Relaxed structures: Fm-3m Pd(100) on I4/mmm Ba2HfS4(001)

13 cells of Pd(100) on 4 of Ba2HfS4(001), with [05-1] along [010]; the film is strained by −0.9% and −0.9% in the plane and +1.5% along its normal. The learned potential PET-MAD placed the film on the substrate, for up to three pairs of terminations. DFT then relaxed up to 6 Å on each side of the interface, with the rest of the substrate held and the rest of the film rigid, and the same atoms of each slab alone.

The interface (Ba24Hf12Pd78S48), relaxed in r2SCAN+rVV10:
162
Lattice="9.8442 0 0 0 9.8442 0 0 0 46.08" pbc="T T F"
S 4.919 4.919 6.652
S 9.841 4.919 6.652
S 4.919 9.841 6.652
S 9.841 9.841 6.652
Ba 2.464 2.459 7.071
Ba 7.386 2.459 7.071
Ba 2.464 7.381 7.071
Ba 7.386 7.381 7.071
S 0.004 2.459 9.212
S 4.926 2.459 9.212
Hf 0.001 4.92 9.171
S 2.462 4.919 9.211
Hf 4.923 4.92 9.171
S 7.384 4.919 9.211
S 0.004 7.381 9.212
S 4.926 7.381 9.212
Hf 0.001 9.842 9.171
S 2.462 9.841 9.211
Hf 4.923 9.842 9.171
S 7.384 9.841 9.211
Ba 2.461 2.461 11.445
Ba 7.383 2.461 11.445
Ba 2.461 7.383 11.445
Ba 7.383 7.383 11.445
S 0 0 11.764
S 4.922 0 11.764
S 0 4.922 11.764
S 4.922 4.922 11.764
S 2.461 2.461 14.52
S 7.383 2.461 14.52
S 2.461 7.383 14.52
S 7.383 7.383 14.52
Ba 0 0 14.838
Ba 4.922 0 14.838
Ba 0 4.922 14.838
Ba 4.922 4.922 14.838
S 2.461 0 17.076
S 7.383 0 17.076
S 0 2.461 17.076
Hf 2.461 2.461 17.076
S 4.922 2.461 17.076
Hf 7.383 2.461 17.076
S 2.461 4.922 17.076
S 7.383 4.922 17.076
S 0 7.383 17.076
Hf 2.461 7.383 17.076
S 4.922 7.383 17.076
Hf 7.383 7.383 17.076
Ba 0 0 19.314
Ba 4.922 0 19.314
Ba 0 4.922 19.314
Ba 4.922 4.922 19.314
S 2.461 2.461 19.633
S 7.383 2.461 19.633
S 2.461 7.383 19.633
S 7.383 7.383 19.633
S 0 0 22.388
S 4.922 0 22.388
S 0 4.922 22.388
S 4.922 4.922 22.388
Ba 2.461 2.461 22.707
Ba 7.383 2.461 22.707
Ba 2.461 7.383 22.707
Ba 7.383 7.383 22.707
Hf 9.841 4.921 24.776
Hf 4.922 -0.001 24.926
S 7.395 0.004 24.865
S 4.916 2.472 24.865
S 4.926 7.369 24.872
S 2.447 9.838 24.872
S 9.835 2.492 25.018
S 2.425 4.913 25.02
Hf 4.919 4.92 25.015
S 7.413 4.931 25.02
S 0.007 7.349 25.022
Hf 9.843 9.842 25.015
Ba 2.486 2.38 27.074
Ba 7.303 2.433 27.073
Ba 2.542 7.41 27.075
Ba 7.352 7.464 27.075
S 4.93 0.008 27.38
S 4.911 4.908 27.547
S 9.835 9.841 27.548
S 9.818 4.905 28.2
Pd 8.644 0.732 29.521
Pd 4.14 3.733 29.523
Pd 5.65 6.075 29.522
Pd 1.143 9.067 29.523
Pd 0.346 2.977 29.576
Pd 7.891 4.524 29.579
Pd 1.894 5.278 29.577
Pd 9.437 6.824 29.581
Pd 4.886 9.819 29.642
Pd 2.632 1.476 29.769
Pd 6.386 2.233 29.765
Pd 3.395 7.56 29.776
Pd 7.149 8.328 29.774
Pd 0.693 1.124 31.61
Pd 8.314 2.624 31.63
Pd 2.244 3.402 31.63
Pd 6.037 4.173 31.61
Pd 9.813 4.899 31.644
Pd 3.746 5.623 31.613
Pd 7.537 6.398 31.633
Pd 1.466 7.175 31.633
Pd 9.088 8.678 31.612
Pd 6.803 0.362 31.678
Pd 4.508 1.89 31.677
Pd 5.273 7.911 31.68
Pd 2.979 9.441 31.678
Pd 8.688 0.737 33.626
Pd 2.609 1.5 33.616
Pd 6.412 2.259 33.616
Pd 0.346 3.011 33.619
Pd 4.131 3.775 33.626
Pd 7.924 4.521 33.619
Pd 1.856 5.277 33.619
Pd 5.65 6.023 33.626
Pd 9.435 6.788 33.619
Pd 3.368 7.54 33.617
Pd 7.171 8.3 33.617
Pd 1.093 9.063 33.626
Pd 4.89 9.823 33.636
Pd 6.783 0.356 35.594
Pd 0.726 1.113 35.594
Pd 4.512 1.87 35.594
Pd 8.298 2.628 35.594
Pd 2.24 3.385 35.594
Pd 6.026 4.142 35.594
Pd 9.812 4.899 35.594
Pd 3.754 5.657 35.594
Pd 7.541 6.414 35.594
Pd 1.483 7.171 35.594
Pd 5.269 7.928 35.594
Pd 9.055 8.686 35.594
Pd 2.997 9.443 35.594
Pd 8.676 0.734 37.555
Pd 2.618 1.491 37.555
Pd 6.405 2.248 37.555
Pd 0.347 3.005 37.555
Pd 4.133 3.763 37.555
Pd 7.919 4.52 37.555
Pd 1.861 5.277 37.555
Pd 5.647 6.034 37.555
Pd 9.434 6.792 37.555
Pd 3.376 7.549 37.555
Pd 7.162 8.306 37.555
Pd 1.104 9.063 37.555
Pd 4.89 9.821 37.555
Pd 6.783 0.354 39.503
Pd 0.725 1.111 39.503
Pd 4.511 1.869 39.503
Pd 8.298 2.626 39.503
Pd 2.24 3.383 39.503
Pd 6.026 4.141 39.503
Pd 9.812 4.898 39.503
Pd 3.754 5.655 39.503
Pd 7.54 6.412 39.503
Pd 1.482 7.169 39.503
Pd 5.269 7.927 39.503
Pd 9.055 8.684 39.503
Pd 2.997 9.441 39.503

The strained slab of Fm-3m Pd(100) alone (Pd78), relaxed in r2SCAN+rVV10:
78
Lattice="9.8442 0 0 0 9.8442 0 0 0 23.04" pbc="T T F"
Pd 8.67 0.735 6.633
Pd 2.612 1.49 6.631
Pd 6.399 2.252 6.634
Pd 0.341 3.005 6.631
Pd 4.125 3.76 6.632
Pd 7.917 4.521 6.632
Pd 1.856 5.277 6.632
Pd 5.642 6.031 6.633
Pd 9.429 6.793 6.632
Pd 3.371 7.548 6.633
Pd 7.158 8.306 6.632
Pd 1.097 9.063 6.632
Pd 4.886 9.82 6.632
Pd 6.776 0.355 8.58
Pd 0.719 1.113 8.58
Pd 4.505 1.868 8.58
Pd 8.291 2.627 8.581
Pd 2.232 3.382 8.58
Pd 6.02 4.138 8.581
Pd 9.806 4.898 8.581
Pd 3.747 5.654 8.581
Pd 7.535 6.412 8.58
Pd 1.476 7.17 8.581
Pd 5.263 7.926 8.579
Pd 9.049 8.685 8.581
Pd 2.991 9.441 8.58
Pd 8.669 0.733 10.541
Pd 2.611 1.488 10.542
Pd 6.397 2.246 10.543
Pd 0.34 3.004 10.542
Pd 4.125 3.76 10.541
Pd 7.911 4.518 10.542
Pd 1.854 5.276 10.542
Pd 5.64 6.032 10.541
Pd 9.426 6.79 10.542
Pd 3.369 7.548 10.542
Pd 7.155 8.305 10.541
Pd 1.096 9.062 10.541
Pd 4.883 9.819 10.542
Pd 6.776 0.353 12.5
Pd 0.718 1.111 12.5
Pd 4.504 1.868 12.5
Pd 8.29 2.625 12.5
Pd 2.232 3.382 12.5
Pd 6.019 4.139 12.5
Pd 9.805 4.897 12.5
Pd 3.747 5.654 12.5
Pd 7.533 6.411 12.5
Pd 1.475 7.168 12.5
Pd 5.261 7.926 12.5
Pd 9.048 8.683 12.5
Pd 2.99 9.44 12.5
Pd 8.669 0.731 14.461
Pd 2.611 1.488 14.461
Pd 6.397 2.245 14.461
Pd 0.339 3.002 14.461
Pd 4.125 3.76 14.461
Pd 7.912 4.517 14.461
Pd 1.854 5.274 14.461
Pd 5.64 6.031 14.461
Pd 9.426 6.789 14.461
Pd 3.368 7.546 14.461
Pd 7.154 8.303 14.461
Pd 1.096 9.06 14.461
Pd 4.883 9.818 14.461
Pd 6.776 0.351 16.409
Pd 0.718 1.109 16.409
Pd 4.504 1.866 16.409
Pd 8.29 2.623 16.409
Pd 2.232 3.38 16.409
Pd 6.018 4.138 16.409
Pd 9.805 4.895 16.409
Pd 3.747 5.652 16.409
Pd 7.533 6.41 16.409
Pd 1.475 7.167 16.409
Pd 5.261 7.924 16.409
Pd 9.047 8.681 16.409
Pd 2.989 9.438 16.409
